Relaxed point defects in La2Th6PaS10 (C2/m)

Each is one defect in a periodic cell, named by the atoms that it adds and removes. Nearby atoms may have rearranged, and its site needn't be the most stable one. Unless it was free, the lattice is the bulk crystal's, which may come from another functional.

One interstitial He atom (HeLa4Pa2S20Th12), relaxed in r2SCAN with the lattice free:
39
Lattice="-7.1139 0 -0.033 10.6708 10.0991 0.0495 26.0224 20.1983 -12.9622" pbc="T T T"
S 20.095 18.248 -11.425
S 23.573 20.187 -11.395
S 27.209 22.127 -11.392
S 23.623 24.247 -11.407
S 27.18 26.227 -11.39
Th 14.152 16.156 -9.799
La 17.716 18.171 -9.776
Pa 21.276 20.187 -9.765
La 24.83 22.204 -9.743
Th 28.38 24.218 -9.733
S 15.359 14.152 -8.132
S 18.916 16.123 -8.116
S 15.322 18.224 -8.144
S 18.993 20.187 -8.131
S 22.436 22.15 -8.111
Th 9.431 12.121 -6.541
Th 12.988 14.071 -6.525
Th 16.545 16.204 -6.508
Th 20.102 18.155 -6.492
He 23.659 20.187 -6.475
S 7.097 8.125 -4.922
S 10.54 10.088 -4.902
S 14.211 12.051 -4.889
S 10.617 14.152 -4.917
S 14.174 16.123 -4.901
Th 1.153 6.057 -3.3
La 4.703 8.071 -3.29
Pa 8.257 10.088 -3.268
La 11.817 12.105 -3.257
Th 15.381 14.119 -3.234
S 2.353 4.048 -1.643
S 5.91 6.029 -1.627
S 2.324 8.148 -1.641
S 5.96 10.088 -1.638
S 9.438 12.028 -1.608
Th -3.58 2.015 -0.06
Th -0.023 3.966 -0.044
Th 3.534 6.11 -0.027
Th 7.091 8.062 -0.011
